Relaxed structures from a DFT study of an O vacancy holding one H in amorphous In-Ga-Zn oxide (In:Ga:Zn = 3:2:1)

They can include metastable forms and reference structures, such as a clean host or a free molecule. Learned potentials proposed many of the starting structures, and made any amorphous part.

A periodic cell (Ga24HIn36O101Zn12, charge -1), relaxed in r2SCAN:
174
Lattice="13.0886 0 0 0 13.0886 0 0 0 13.0886" pbc="T T T"
O 2.751 0.635 0.03
O 5.86 7.986 0.009
O 4.926 2.866 0.132
O 3.058 10.838 0.23
O 3.663 5.403 0.434
Ga 7.678 8.278 0.353
In 12.562 7.414 0.538
O 3.256 8.183 0.64
O 0.065 1.306 0.895
O 10.818 8.552 0.944
O 11.579 5.294 0.998
In 7.276 11.691 1.026
O 8.786 0.333 1.121
O 0.455 9.309 1.165
O 5.528 10.445 1.155
Ga 1.826 1.544 1.343
O 5.703 0.204 1.417
Ga 8.608 2.168 1.436
O 8.458 4.825 1.397
Zn 4.693 6.89 1.381
In 3.802 12.297 1.53
O 11.178 11.466 1.648
O 10.341 2.668 1.653
In 0.584 4.739 1.736
In 4.178 3.862 1.788
O 2.091 3.306 1.891
O 7.803 7.674 2.136
O 5.599 5.385 2.245
Zn 2.107 8.522 2.152
Zn 11.823 1.697 2.356
O 0.683 6.742 2.398
Ga 7.341 5.84 2.464
Zn 9.87 12.554 2.541
In 10.361 4.499 2.626
O 2.69 0.651 2.694
In 12.614 10.352 2.738
O 8.409 11.185 2.723
In 9.785 8.227 2.764
Zn 5.107 9.672 2.922
O 7.639 2.374 2.972
Zn 6.024 1.291 3.082
O 12.417 3.659 3.069
O 4.18 7.966 3.149
O 3.838 11.141 3.333
O 10.239 6.33 3.534
O 4.646 2.705 3.562
O 1.225 9.167 3.744
O 0.556 11.851 3.796
O 11.208 9.32 3.872
Ga 12.784 0.361 4.096
O 6.198 12.845 4.237
O 7.284 5.496 4.299
Ga 7.698 11.729 4.311
O 9.169 0.366 4.377
In 0.655 7.147 4.448
O 6.337 10.254 4.381
In 3.027 1.587 4.566
Ga 8.5 2.186 4.699
Ga 0.107 3.49 4.701
O 9.635 3.732 4.654
In 2.197 10.819 4.718
In 5.778 4.082 4.849
O 4.015 5.319 4.79
Ga 3.97 7.21 4.806
O 8.843 8.278 4.814
O 0.898 1.771 4.884
O 1.157 4.977 4.873
Ga 4.927 11.666 5.01
In 9.006 6.111 5.256
O 3.343 12.795 5.429
O 6.777 2.322 5.484
In 6.964 8.692 5.558
O 2.365 7.476 5.673
In 10.32 9.525 5.715
O 8.747 11.163 5.781
O 12.201 0.029 5.91
Ga 2.688 4.73 5.929
O 3.961 10.26 5.878
O 5.368 7.441 5.953
O 12.226 3.292 6.241
O 12.718 7.556 6.178
O 3.013 2.934 6.266
In 10.117 12.994 6.25
Ga 10.448 3.636 6.516
O 1.076 10.482 6.529
Zn 5.962 1.012 6.635
O 9.411 2.065 6.582
O 10.395 5.497 6.621
O 5.987 12.133 6.77
O 11.184 10.931 6.918
O 5.849 4.521 6.987
O 7.81 6.893 6.979
In 0.12 1.627 7.112
Ga 12.89 11.668 7.128
In 1.309 8.548 7.244
Ga 6.088 6.315 7.259
Ga 11.493 6.802 7.36
Zn 3.053 12.513 7.351
O 10.317 8.27 7.493
O 6.8 9.467 7.493
Zn 5.016 10.267 7.482
O 2.454 5.337 7.646
In 7.772 11.388 7.749
O 1.158 12.936 7.746
O 4.237 0.968 7.818
O 9.192 12.932 8.143
O 11.621 1.153 8.385
O 6.668 1.684 8.452
Zn 0.743 4.844 8.499
In 3.026 2.537 8.554
O 0.937 2.933 8.602
Ga 6.132 3.513 8.56
In 8.298 8.207 8.597
In 8.766 1.966 8.664
O 10.358 3.639 8.715
O 12.287 5.914 8.735
O 2.823 8.475 8.741
O 12.928 8.634 8.794
O 3.938 11.296 8.754
O 5.507 6.793 8.909
In 11.163 9.725 8.976
O 9.099 10.203 9.009
In 3.417 6.445 9.101
O 12.345 11.522 9.081
O 7.793 3.942 9.203
In 5.281 13.074 9.373
O 4.551 3.748 9.467
O 6.765 11.7 9.559
Ga 9.305 4.848 9.689
O 9.407 6.678 9.683
In 10.731 12.749 9.702
Ga 3.26 9.938 9.872
In 0.957 12.597 9.918
O 2.517 0.874 9.977
In 11.71 2.475 9.981
O 1.548 5.826 10.218
In 13.018 7.217 10.284
O 9.752 1.411 10.505
O 7.455 8.637 10.495
O 1.808 10.815 10.575
O 12.613 0.696 10.924
In 7.974 10.714 10.94
In 5.968 7.295 11.034
O 10.747 9.091 11.05
O 4.951 1.066 11.097
O 4.059 6.355 11.079
O 4.41 9.268 11.143
Ga 9.857 7.491 11.339
O 12.371 3.75 11.418
O 9.852 11.753 11.38
O 2.731 3.267 11.479
Zn 1.138 4.249 11.467
Ga 3.194 1.48 11.573
O 9.575 4.516 11.57
In 4.589 4.335 11.72
O 11.533 6.629 11.721
O 6.526 5.233 11.758
O 0.884 8.165 11.922
Zn 9.137 0.415 12.177
O 7.29 12.587 12.173
Ga 11.245 4.872 12.329
In 2.473 6.764 12.371
O 12.64 11.481 12.417
O 8.613 6.984 12.543
In 1.227 10.237 12.51
Ga 12.326 0.203 12.719
In 6.195 1.282 12.727
Ga 8.008 4.61 12.655
O 7.835 2.652 12.895
O 0.826 5.599 12.945
In 10.732 10.411 12.882
H 10.835 0.653 12.953
Ga 4.432 9.528 12.992
O 8.324 9.998 13.029

A periodic cell (Ga24HIn36O101Zn12, charge -1), relaxed in HSE06:
174
Lattice="13.0886 0 0 0 13.0886 0 0 0 13.0886" pbc="T T T"
O 2.772 0.658 0.034
O 4.95 2.887 0.125
O 3.025 10.839 0.257
O 3.673 5.41 0.421
Ga 7.671 8.281 0.353
In 12.578 7.416 0.53
O 3.252 8.184 0.637
O 0.083 1.281 0.896
O 10.826 8.528 0.936
O 11.591 5.311 1.008
In 7.24 11.683 1.013
O 8.786 0.316 1.099
O 0.45 9.296 1.171
O 5.506 10.438 1.15
Ga 1.837 1.562 1.336
O 5.675 0.194 1.405
Ga 8.625 2.143 1.419
O 8.452 4.822 1.394
Zn 4.7 6.9 1.37
In 3.773 12.305 1.533
O 10.347 2.671 1.639
In 0.6 4.757 1.741
O 11.16 11.407 1.663
In 4.194 3.877 1.771
O 2.103 3.327 1.865
O 7.82 7.663 2.128
O 5.604 5.402 2.237
Zn 2.1 8.513 2.156
Zn 11.848 1.72 2.345
O 0.696 6.738 2.425
Ga 7.348 5.83 2.473
Zn 9.839 12.502 2.509
In 10.363 4.496 2.608
O 2.689 0.67 2.693
In 9.798 8.193 2.749
O 8.345 11.203 2.717
In 12.611 10.33 2.751
O 7.641 2.329 2.941
Zn 5.082 9.689 2.928
Zn 6.005 1.288 3.062
O 12.443 3.683 3.07
O 4.167 7.975 3.153
O 3.814 11.159 3.34
O 4.649 2.726 3.546
O 10.181 6.306 3.54
O 1.217 9.168 3.751
O 0.533 11.832 3.821
O 11.183 9.302 3.866
Ga 12.798 0.366 4.115
O 6.178 12.86 4.248
O 7.304 5.446 4.301
Ga 7.672 11.741 4.318
O 9.151 0.343 4.389
O 6.311 10.27 4.387
In 0.701 7.136 4.464
In 3.042 1.597 4.561
O 9.657 3.652 4.568
Ga 8.481 2.152 4.657
Ga 0.149 3.481 4.692
In 2.185 10.812 4.725
O 4.043 5.339 4.812
Ga 3.985 7.222 4.812
O 8.818 8.29 4.816
O 0.927 1.772 4.901
In 5.771 4.074 4.873
O 1.194 4.964 4.895
Ga 4.905 11.688 5.007
In 8.968 6.163 5.274
O 3.348 12.822 5.436
O 6.784 2.324 5.471
In 6.959 8.741 5.57
O 2.386 7.514 5.677
In 10.306 9.524 5.704
O 8.734 11.152 5.773
O 12.19 0.05 5.933
Ga 2.728 4.725 5.945
O 5.401 7.45 5.935
O 3.947 10.302 5.894
O 3.121 2.944 6.241
O 12.23 3.28 6.206
O 12.744 7.516 6.178
In 10.111 12.983 6.232
Ga 10.448 3.618 6.337
O 1.061 10.478 6.529
Zn 5.986 1.012 6.646
O 9.428 2.08 6.58
O 10.375 5.461 6.579
O 6.016 12.133 6.775
O 11.182 10.926 6.885
O 5.875 4.532 6.998
O 7.811 6.902 7.002
In 0.091 1.637 7.146
Ga 12.88 11.67 7.123
In 1.293 8.555 7.247
Ga 6.087 6.328 7.263
Ga 11.489 6.765 7.33
Zn 3.052 12.526 7.36
O 10.333 8.25 7.466
O 6.811 9.48 7.499
Zn 5.031 10.313 7.486
O 2.491 5.38 7.641
O 1.144 12.934 7.748
O 4.265 0.951 7.844
In 7.793 11.39 7.751
O 9.211 12.939 8.119
O 6.706 1.696 8.444
O 11.643 1.177 8.456
In 3.066 2.524 8.535
O 1.026 2.957 8.499
Zn 0.774 4.856 8.479
Ga 6.149 3.516 8.568
In 8.304 8.207 8.603
In 8.798 2.004 8.65
O 12.31 5.924 8.708
O 10.354 3.632 8.831
O 2.795 8.502 8.75
O 12.93 8.64 8.807
O 3.949 11.311 8.775
O 5.491 6.801 8.906
In 11.167 9.71 8.964
O 9.114 10.185 8.995
In 3.408 6.497 9.105
O 12.318 11.523 9.067
O 7.789 3.956 9.227
In 5.315 13.071 9.384
O 4.569 3.705 9.477
O 6.802 11.713 9.559
Ga 9.295 4.852 9.731
O 9.404 6.683 9.695
In 10.713 12.737 9.692
Ga 3.236 9.967 9.88
In 0.933 12.616 9.906
O 2.478 0.9 9.976
In 11.626 2.455 10.083
O 1.545 5.834 10.219
In 13.022 7.213 10.275
O 9.722 1.372 10.511
O 7.417 8.645 10.467
O 1.789 10.851 10.586
In 7.973 10.692 10.937
O 12.597 0.674 10.951
In 5.981 7.273 11.04
O 10.747 9.089 11.045
O 4.938 1.04 11.1
O 4.059 6.36 11.07
O 4.368 9.292 11.154
Ga 9.873 7.49 11.344
O 9.842 11.729 11.368
O 2.733 3.273 11.503
O 12.372 3.736 11.464
Zn 1.139 4.262 11.476
Ga 3.182 1.483 11.558
O 9.569 4.529 11.613
In 4.581 4.339 11.713
O 11.546 6.625 11.713
O 6.52 5.227 11.765
O 0.888 8.165 11.914
Zn 9.107 0.371 12.166
O 7.256 12.575 12.178
Ga 11.248 4.881 12.346
In 2.483 6.774 12.368
O 12.627 11.453 12.449
O 8.605 7.016 12.522
In 1.216 10.231 12.511
Ga 12.326 0.175 12.737
In 6.172 1.276 12.728
Ga 7.987 4.574 12.667
O 7.821 2.63 12.898
In 10.731 10.394 12.879
H 10.837 0.61 13.002
O 0.837 5.625 12.962
Ga 4.407 9.539 12.992
O 8.309 10 13.023
O 5.861 7.991 13.082

A periodic cell (Ga24In36O102Zn12), relaxed in r2SCAN:
174
Lattice="13.0886 0 0 0 13.0886 0 0 0 13.0886" pbc="T T T"
O 4.829 2.771 0.05
O 3.132 10.85 0.084
Ga 12.272 12.981 0.137
O 2.636 0.602 0.193
O 3.737 5.378 0.391
Ga 7.662 8.232 0.35
In 12.613 7.452 0.492
O 3.263 8.185 0.552
O 10.851 8.562 0.975
O 0.458 9.452 1.029
O 8.869 0.362 1.094
O 11.612 5.452 1.069
O 5.534 10.47 1.125
In 7.289 11.72 1.072
O 11.375 11.61 1.194
O 5.746 0.215 1.355
O 0.038 0.972 1.376
Ga 8.639 2.2 1.354
O 8.449 4.885 1.407
Zn 4.684 6.878 1.372
O 10.332 2.849 1.497
In 3.848 12.266 1.45
Ga 1.792 1.476 1.611
In 4.164 3.819 1.742
O 2.072 3.302 1.848
In 0.599 4.804 1.828
O 7.787 7.684 2.141
Zn 2.12 8.54 2.066
O 5.573 5.369 2.315
O 0.728 6.873 2.289
Zn 11.784 1.977 2.367
Zn 10.003 12.558 2.44
Ga 7.321 5.855 2.477
In 10.372 4.602 2.609
In 12.629 10.369 2.643
O 3.015 0.668 2.706
In 9.776 8.197 2.76
O 8.481 11.354 2.764
O 7.621 2.34 2.875
Zn 5.064 9.693 2.866
Zn 5.933 1.344 2.974
O 4.142 8.006 3.067
O 12.426 3.72 3.163
O 3.745 11.136 3.287
O 11.18 0.493 3.628
O 4.652 2.784 3.581
O 10.298 6.379 3.623
O 1.183 9.214 3.63
O 11.105 9.509 3.72
O 0.526 11.803 3.8
O 0.86 1.684 4.075
O 6.271 10.419 4.25
Ga 12.865 0.252 4.334
O 7.386 5.471 4.288
Ga 7.634 11.89 4.325
O 6.026 13.005 4.315
In 0.624 7.259 4.377
In 3.012 1.578 4.548
O 9.72 3.626 4.466
Ga 8.415 2.267 4.588
Ga 0.446 3.408 4.737
O 1.058 5.197 4.687
In 2.157 10.757 4.741
O 8.654 0.396 4.753
In 5.737 4.24 4.776
O 3.989 5.463 4.773
Ga 4.004 7.355 4.781
O 8.848 8.303 4.786
Ga 4.787 11.72 4.898
In 8.994 6.224 5.323
O 6.843 2.583 5.509
In 7.04 8.993 5.523
O 3.23 12.803 5.498
O 2.373 7.64 5.581
In 10.315 9.594 5.647
O 2.256 3.119 5.724
O 8.524 10.913 5.724
Ga 2.562 4.954 5.798
O 5.512 7.569 5.794
O 3.989 10.258 5.807
In 10.249 0.056 6
Ga 10.665 3.647 6.111
O 12.71 7.652 6.132
O 12.389 0.347 6.178
O 12.446 3.223 6.253
Zn 6.214 1.012 6.371
O 11.23 11.235 6.395
O 10.462 5.439 6.548
O 1.053 10.485 6.547
O 9.697 2.17 6.598
O 5.722 4.674 6.923
O 5.974 12.274 6.883
O 7.862 6.924 7.021
Ga 6.097 6.457 7.18
Ga 12.889 11.699 7.152
Ga 11.528 6.806 7.282
In 1.342 8.541 7.258
O 10.356 8.309 7.437
Zn 5.006 10.341 7.429
O 2.364 5.537 7.518
O 6.777 9.525 7.535
Zn 2.964 12.641 7.451
In 13.072 1.706 7.69
In 7.825 11.451 7.687
O 1.099 12.901 7.943
O 9.289 13.002 7.89
O 4.004 1.15 7.959
O 6.635 1.78 8.271
Ga 6.129 3.617 8.426
Zn 0.744 4.886 8.436
In 8.757 2.067 8.514
In 8.302 8.255 8.59
O 1.106 3.065 8.701
O 12.269 5.918 8.68
O 2.902 8.448 8.682
O 3.979 11.346 8.724
O 12.971 8.586 8.813
O 5.526 6.886 8.852
O 7.833 4.038 9.005
In 3.461 6.393 9.05
O 9.173 10.268 8.958
O 12.143 11.414 8.96
O 10.441 3.459 9.095
In 11.173 9.568 9.056
In 5.359 0.067 9.172
In 3.016 2.498 9.186
O 12.122 0.934 9.445
O 4.632 3.899 9.474
O 6.908 11.872 9.517
In 10.459 12.587 9.592
Ga 9.354 4.813 9.7
O 9.415 6.657 9.661
Ga 3.326 9.931 9.789
In 0.738 12.497 10.068
O 1.576 5.761 10.211
O 2.209 0.822 10.334
In 13.056 7.135 10.268
O 9.33 1.177 10.36
O 1.772 10.654 10.392
O 7.508 8.669 10.509
In 11.157 2.307 10.746
In 7.858 10.743 10.946
O 4.884 1.011 11.025
O 4.071 6.366 11.04
In 5.937 7.362 10.969
O 10.752 8.993 11.069
O 4.521 9.29 11.065
O 2.792 3.219 11.332
Ga 9.871 7.378 11.322
O 9.819 11.616 11.372
Zn 1.135 4.177 11.467
O 9.621 4.495 11.635
O 12.397 3.649 11.677
In 4.662 4.35 11.688
O 6.564 5.286 11.734
O 11.564 6.581 11.709
Ga 3.191 1.399 11.783
O 0.88 8.117 11.912
O 13.085 11.887 12.006
Zn 9.202 0.313 12.205
O 7.285 12.51 12.203
O 11.102 0.943 12.35
In 2.479 6.706 12.34
Ga 11.298 4.877 12.443
In 1.306 10.239 12.371
In 6.223 1.263 12.61
O 8.652 6.956 12.574
Ga 8.025 4.675 12.668
In 10.495 10.229 12.825
O 7.767 2.708 12.878
Ga 4.473 9.518 12.927
O 0.875 5.525 12.963
O 5.861 7.979 13.073
O 8.311 9.961 13.083

A periodic cell (Ga24HIn36O101Zn12, charge +1), relaxed in r2SCAN:
174
Lattice="13.0886 0 0 0 13.0886 0 0 0 13.0886" pbc="T T T"
O 2.903 0.709 0.031
O 5.322 2.97 0.133
O 8.368 9.941 0.112
O 2.991 10.848 0.214
O 3.735 5.376 0.376
Ga 7.602 8.276 0.352
In 12.56 7.401 0.523
O 3.229 8.147 0.629
O 0.117 1.344 0.727
O 11.585 5.402 1.006
O 10.853 8.591 0.986
In 7.099 11.49 1.123
O 8.051 4.685 1.155
O 0.483 9.26 1.212
O 5.414 10.284 1.234
Ga 1.852 1.565 1.277
Ga 8.398 2.797 1.355
O 10.21 3.021 1.403
Zn 4.652 6.873 1.369
H 11.702 12.005 1.375
O 5.647 0.126 1.514
In 3.721 12.274 1.546
In 4.253 3.819 1.716
In 0.713 4.777 1.731
Zn 11.747 1.985 1.789
O 11.084 11.379 1.782
O 2.17 3.306 1.853
O 7.801 7.556 2.09
Zn 2.104 8.403 2.208
O 5.472 5.425 2.433
O 0.733 6.737 2.44
Ga 7.245 5.798 2.476
O 2.597 0.618 2.661
In 9.761 8.177 2.75
O 8.349 11.772 2.721
In 10.529 4.548 2.764
In 12.639 10.136 2.834
O 12.476 3.64 2.944
O 7.745 2.231 2.953
Zn 4.928 9.605 3
Zn 9.964 12.716 2.957
Zn 6.029 1.302 3.068
O 11.446 0.745 3.218
O 3.992 7.92 3.179
O 3.753 11.148 3.353
O 4.632 2.695 3.558
O 10.237 6.353 3.595
O 0.575 11.758 3.658
O 1.208 9.084 3.842
O 11.049 9.404 3.875
Ga 12.922 0.236 4.133
O 7.422 5.3 4.24
O 6.278 10.397 4.221
Ga 7.635 11.951 4.432
O 6.079 13.011 4.422
In 3.009 1.557 4.503
In 0.697 7.068 4.515
O 0.852 1.734 4.609
Ga 0.081 3.437 4.617
O 9.788 3.638 4.612
O 9.012 0.328 4.773
Ga 8.516 2.236 4.763
In 5.749 4.126 4.849
O 1.116 4.935 4.836
O 8.751 8.281 4.77
In 2.169 10.788 4.752
O 3.963 5.279 4.895
Ga 3.955 7.176 4.863
Ga 4.856 11.681 5.001
In 8.932 6.213 5.317
O 3.239 12.771 5.43
O 6.793 2.423 5.487
In 6.954 8.976 5.547
O 5.53 7.435 5.742
In 10.196 9.605 5.727
O 2.38 7.367 5.822
O 8.45 10.902 5.78
O 12.329 0.034 5.896
O 3.972 10.213 5.861
Ga 2.599 4.663 5.951
O 12.272 3.257 6.198
O 12.712 7.588 6.175
O 2.667 2.818 6.257
In 10.289 0.189 6.492
Ga 10.509 3.703 6.549
O 10.43 5.552 6.547
O 1 10.497 6.519
Zn 5.964 1.03 6.555
O 9.39 2.213 6.66
O 5.908 12.143 6.831
O 11.068 11.083 6.873
O 5.809 4.602 6.987
In 0.219 1.647 7.084
O 7.838 6.875 7.081
Ga 6.076 6.412 7.214
Ga 12.842 11.685 7.156
Ga 11.465 6.874 7.343
In 1.25 8.584 7.259
Zn 3.045 12.597 7.368
O 10.279 8.335 7.469
Zn 4.954 10.324 7.527
O 6.709 9.468 7.564
O 2.457 5.065 7.743
O 4.201 1.076 7.767
In 7.737 11.425 7.771
O 1.149 12.943 7.765
O 11.578 1.106 8.217
O 9.12 12.985 8.205
O 6.643 1.743 8.4
Ga 6.141 3.574 8.525
Zn 0.649 4.849 8.539
In 2.986 2.649 8.558
In 8.239 8.266 8.636
In 8.723 2.03 8.706
O 0.783 2.925 8.725
O 10.447 3.729 8.676
O 12.251 5.986 8.721
O 5.373 6.949 8.8
O 2.711 8.474 8.788
O 12.858 8.681 8.789
O 3.845 11.332 8.772
In 11.103 9.771 8.959
O 9.055 10.245 9.04
In 3.339 6.427 9.052
O 12.295 11.541 9.08
O 7.825 3.982 9.171
In 5.272 0.081 9.297
O 4.575 3.784 9.476
Ga 9.35 4.889 9.636
O 6.729 11.793 9.555
O 9.379 6.728 9.691
In 10.678 12.774 9.733
In 11.818 2.511 9.838
O 2.499 0.943 9.94
Ga 3.174 9.96 9.876
In 0.971 12.612 9.896
O 1.494 5.82 10.21
In 13.02 7.265 10.273
O 9.874 1.545 10.435
O 7.443 8.702 10.585
O 1.732 10.833 10.616
O 12.582 0.686 10.818
In 5.791 7.482 10.916
O 4.007 6.355 11.015
O 10.739 9.135 11.05
In 7.87 10.816 10.995
O 4.978 1.135 11.053
O 4.349 9.276 11.138
Ga 9.92 7.517 11.293
O 12.36 3.723 11.433
Ga 3.216 1.504 11.519
O 2.786 3.298 11.546
Zn 1.14 4.219 11.473
O 6.524 5.437 11.529
O 9.739 11.864 11.457
O 9.551 4.577 11.557
In 4.679 4.355 11.678
O 11.538 6.626 11.702
O 0.857 8.183 11.935
Zn 9.673 0.822 12.319
In 2.469 6.754 12.332
O 6.942 12.21 12.318
Ga 11.253 4.855 12.35
Ga 8.057 5.278 12.453
In 1.123 10.272 12.55
Ga 12.106 0.327 12.603
O 8.714 7.035 12.596
O 12.508 11.528 12.593
In 6.151 1.058 12.738
In 10.612 10.388 12.837
O 0.846 5.595 12.938
O 8.113 1.71 13.028
Ga 4.331 9.522 12.996
O 5.833 7.935 13.069

A periodic cell (Ga24HIn36O101Zn12, charge +1), relaxed in HSE06:
174
Lattice="13.0886 0 0 0 13.0886 0 0 0 13.0886" pbc="T T T"
O 2.888 0.717 0.039
O 5.292 2.964 0.115
O 8.359 9.939 0.105
O 2.964 10.849 0.246
Ga 7.601 8.274 0.35
O 3.736 5.381 0.36
In 12.559 7.401 0.517
O 3.223 8.147 0.623
O 0.112 1.35 0.723
O 11.6 5.395 1.006
O 10.839 8.564 0.97
O 8.036 4.683 1.143
In 7.085 11.489 1.11
O 0.462 9.25 1.221
O 5.416 10.279 1.218
Ga 1.842 1.584 1.276
Zn 4.659 6.879 1.349
Ga 8.399 2.808 1.36
O 10.208 3.025 1.435
H 11.7 11.945 1.35
O 5.624 0.122 1.497
In 3.693 12.297 1.55
In 4.26 3.831 1.701
In 0.715 4.787 1.734
Zn 11.741 1.971 1.799
O 2.174 3.327 1.829
O 11.085 11.342 1.787
O 7.816 7.549 2.08
Zn 2.098 8.395 2.207
O 5.481 5.432 2.402
Ga 7.252 5.794 2.477
O 0.74 6.726 2.467
O 2.581 0.64 2.666
In 9.771 8.154 2.743
O 8.328 11.794 2.702
In 10.556 4.535 2.786
O 7.741 2.232 2.948
In 12.646 10.129 2.857
Zn 9.975 12.694 2.939
O 12.498 3.653 2.966
Zn 4.921 9.628 2.994
Zn 6.024 1.301 3.058
O 11.467 0.718 3.217
O 4.002 7.931 3.179
O 3.746 11.169 3.35
O 4.633 2.709 3.547
O 10.176 6.325 3.58
O 0.561 11.749 3.701
O 1.213 9.091 3.843
O 11.051 9.373 3.872
Ga 12.933 0.243 4.158
O 7.41 5.297 4.245
O 6.275 10.4 4.223
Ga 7.632 11.951 4.421
O 6.082 13.009 4.41
In 3.019 1.568 4.506
In 0.745 7.066 4.53
O 0.869 1.738 4.639
Ga 0.112 3.443 4.636
O 9.794 3.61 4.609
O 9.019 0.324 4.766
Ga 8.512 2.223 4.753
O 8.746 8.28 4.775
In 2.175 10.784 4.757
In 5.755 4.116 4.867
O 1.15 4.933 4.862
O 4 5.3 4.914
Ga 3.98 7.192 4.862
Ga 4.855 11.698 4.994
In 8.908 6.223 5.325
O 3.253 12.792 5.43
O 6.797 2.418 5.487
In 6.96 8.993 5.541
In 10.191 9.602 5.716
O 2.407 7.414 5.813
O 5.547 7.456 5.75
O 8.455 10.903 5.765
O 12.319 0.057 5.915
O 3.969 10.248 5.861
Ga 2.643 4.668 5.964
O 12.275 3.255 6.198
O 12.748 7.559 6.179
O 2.765 2.836 6.254
In 10.279 0.175 6.482
Ga 10.508 3.696 6.522
O 10.421 5.546 6.524
O 1.001 10.499 6.522
Zn 5.975 1.027 6.574
O 9.402 2.202 6.665
O 11.071 11.09 6.828
O 5.936 12.141 6.822
O 5.835 4.609 6.998
In 0.181 1.644 7.119
O 7.841 6.871 7.101
Ga 6.076 6.422 7.221
Ga 12.835 11.683 7.15
Ga 11.471 6.859 7.322
In 1.242 8.592 7.263
O 10.305 8.333 7.448
Zn 3.041 12.593 7.371
O 6.725 9.473 7.548
Zn 4.969 10.344 7.522
O 2.462 5.128 7.732
O 4.209 1.048 7.803
In 7.751 11.416 7.764
O 1.137 12.943 7.771
O 11.57 1.117 8.248
O 9.13 12.975 8.193
O 6.655 1.741 8.406
Ga 6.146 3.57 8.532
Zn 0.667 4.855 8.527
In 2.995 2.614 8.566
In 8.238 8.268 8.636
In 8.73 2.028 8.695
O 0.82 2.928 8.695
O 10.446 3.732 8.687
O 12.265 5.997 8.706
O 5.356 6.955 8.799
O 2.691 8.493 8.794
O 12.863 8.688 8.804
O 3.854 11.327 8.781
In 11.104 9.755 8.958
O 9.065 10.225 9.017
In 3.325 6.465 9.052
O 12.27 11.537 9.061
O 7.829 3.966 9.183
In 5.291 0.068 9.311
O 4.576 3.74 9.477
O 6.749 11.79 9.546
Ga 9.344 4.886 9.637
O 9.369 6.726 9.69
In 10.668 12.769 9.733
In 11.784 2.504 9.863
Ga 3.158 9.976 9.886
In 0.952 12.615 9.893
O 2.466 0.948 9.96
O 1.489 5.832 10.213
In 13.021 7.263 10.268
O 9.854 1.532 10.425
O 7.411 8.719 10.558
O 1.722 10.854 10.635
O 12.559 0.665 10.822
In 5.781 7.486 10.918
O 3.995 6.366 11.007
O 10.726 9.124 11.045
In 7.868 10.815 10.991
O 4.963 1.079 11.071
O 4.325 9.287 11.15
Ga 9.923 7.503 11.289
O 12.357 3.725 11.425
O 9.74 11.835 11.436
Ga 3.211 1.501 11.525
O 2.787 3.295 11.546
Zn 1.143 4.231 11.473
O 6.508 5.437 11.526
O 9.551 4.595 11.562
In 4.664 4.362 11.671
O 11.544 6.624 11.698
O 0.849 8.184 11.938
Zn 9.645 0.815 12.317
Ga 11.257 4.86 12.349
In 2.468 6.76 12.331
O 6.976 12.228 12.32
Ga 8.043 5.282 12.446
Ga 12.096 0.313 12.614
O 8.694 7.038 12.571
In 1.109 10.268 12.561
O 12.494 11.51 12.62
In 6.149 1.062 12.74
In 10.599 10.367 12.829
O 0.853 5.609 12.949
O 8.097 1.727 13.035
Ga 4.308 9.534 13
O 5.838 7.934 13.058
